Relaxed structures from a DFT study of the aqueous cleavage of the Ge-Si bond of Ge(SiH3)(OH)2-SiH3 (a cluster model of SiGe) by HF2⁻; 4 further explicit waters

They can include metastable forms and fragments. Learned potentials proposed many of the starting structures.

The reactants' complex (2 F, 1 Ge, 17 H, 6 O and 2 Si atoms, charge -1, singlet), relaxed in B3LYP-D4 in a continuum of water:
28
pbc="F F F"
O -0.209 -0.781 1.39
Ge -1.395 -1.041 0.025
O -0.916 0.111 -1.312
Si -1.114 -3.289 -0.786
Si -3.471 -0.169 0.849
F 2.345 1.954 -1.576
F 1.663 -0.171 -2.093
O -0.211 2.7 -0.667
O 0.289 1.88 1.961
O 2.936 1.495 1.107
O 2.323 -1.155 0.403
H 0.712 -1.007 1.095
H -0.016 -0.084 -1.666
H -2.03 -3.525 -1.929
H -1.42 -4.249 0.305
H 0.293 -3.463 -1.227
H -3.264 1.249 1.236
H -4.501 -0.259 -0.214
H -3.9 -0.959 2.03
H 2.024 0.919 -1.849
H 0.707 2.626 -0.998
H -0.592 1.817 -0.892
H 0.057 2.283 1.093
H 0.049 0.931 1.838
H 2.052 1.678 1.504
H 2.825 1.757 0.17
H 2.108 -0.955 -0.534
H 2.656 -0.29 0.739

The products' complex (2 F, 1 Ge, 17 H, 6 O and 2 Si atoms, charge -1, singlet), relaxed in B3LYP-D4 in a continuum of water:
28
pbc="F F F"
O -0.263 2.438 1.887
Ge 0.412 0.85 1.316
O -0.345 -0.586 2.129
Si 2.171 0.634 -0.285
Si -0.749 2.992 -2.265
F -0.995 0.874 -0.017
F 1.697 0.899 2.732
O 0.938 -2.958 -0.93
O -2.455 -2.005 0.957
O -1.297 -1.31 -1.447
O 1.299 -2.747 1.858
H 0.258 2.733 2.651
H -0.826 1.644 -2.874
H 3.078 -0.454 0.156
H 2.926 1.913 -0.303
H 1.661 0.343 -1.644
H -0.636 3.995 -3.359
H 0.451 3.107 -1.405
H -1.975 3.285 -1.487
H -1.136 -0.944 1.662
H 0.176 -2.375 -1.129
H 1.07 -2.883 0.041
H -2.206 -1.866 0.015
H -3.332 -1.603 1.044
H -1.167 -0.416 -1.044
H -1.682 -1.162 -2.323
H 0.727 -1.955 2.028
H 2.201 -2.442 2.038

An intermediate (2 F, 1 Ge, 17 H, 6 O and 2 Si atoms, charge -1, singlet), relaxed in B3LYP-D4 in a continuum of water:
28
pbc="F F F"
O -1.652 -1.023 1.174
Ge -1.005 0.644 1.259
O -0.84 1.281 -0.409
Si 0.844 1.011 2.738
Si 2.262 2.431 -0.573
F -2.486 1.485 1.804
F 0.279 -1.505 -3.062
O 1.801 -1.026 -0.828
O -1.655 -0.275 -2.442
O -3.236 -1.813 -0.9
O 0.497 -2.611 0.952
H -0.898 -1.678 1.137
H 0.121 1.575 -0.547
H 1.935 0.118 2.299
H 0.378 0.656 4.101
H 1.218 2.439 2.656
H 2.071 3.858 -0.08
H 2.926 2.751 -1.905
H 3.521 2.104 0.218
H 1.023 -2.028 0.344
H 1.307 -1.187 -1.661
H 1.721 -0.057 -0.678
H -1.354 0.344 -1.721
H -2.303 -0.876 -1.981
H -2.745 -1.527 -0.089
H -4.137 -1.474 -0.785
H 1.008 -2.65 1.774
H -0.601 -0.968 -2.793

An intermediate (2 F, 1 Ge, 17 H, 6 O and 2 Si atoms, charge -1, singlet), relaxed in B3LYP-D4 in a continuum of water:
28
pbc="F F F"
O -0.505 -0.073 -1.823
Ge -1.253 1.355 -0.943
O 0.295 0.824 0.684
Si 0.041 3.367 -1.093
Si -2.96 0.777 0.643
F -2.451 1.679 -2.369
F 2.602 -2.397 -0.299
O 0.007 -2.495 -0.608
O 2.675 0.16 -0.374
O -0.384 -1.544 1.866
O 2.303 -2.451 2.324
H -0.959 -0.184 -2.674
H 1.181 0.588 0.287
H -0.111 4.134 0.169
H 1.469 3.01 -1.284
H -0.421 4.198 -2.233
H -4.142 1.639 0.395
H -3.337 -0.644 0.436
H -2.492 0.971 2.037
H 1.001 -2.503 -0.538
H -0.198 -1.65 -1.075
H -0.36 -1.996 0.977
H 2.696 0.432 -1.304
H 2.679 -0.846 -0.389
H 0.028 0.025 1.203
H -1.245 -1.754 2.258
H 1.371 -2.164 2.384
H 2.47 -2.458 1.345

An intermediate (2 F, 1 Ge, 17 H, 6 O and 2 Si atoms, charge -1, singlet), relaxed in B3LYP-D4 in a continuum of water:
28
pbc="F F F"
O 0.614 -0.781 -0.92
Ge 0.374 1.008 -0.602
O 2.361 1.209 -0.633
Si -0.157 2.292 -2.551
Si 0.188 1.667 1.692
F -1.66 0.701 -0.472
F 3.243 3.386 -0.267
O 1.392 -2.071 1.309
O -1.001 -2.342 2.598
O -2.744 -1.439 0.623
O -1.555 -2.416 -1.634
H -0.204 -1.254 -1.2
H 2.75 0.85 -1.445
H -0.994 3.457 -2.164
H 1.062 2.793 -3.24
H -0.927 1.445 -3.499
H -0.458 0.575 2.463
H 1.504 1.976 2.308
H -0.669 2.878 1.777
H 2.85 2.416 -0.441
H 1.146 -1.623 0.454
H 1.801 -2.91 1.051
H -0.976 -1.693 3.317
H -0.115 -2.265 2.16
H -2.146 -1.732 1.35
H -2.361 -0.584 0.302
H -2.062 -2.213 -0.807
H -1.255 -3.332 -1.53
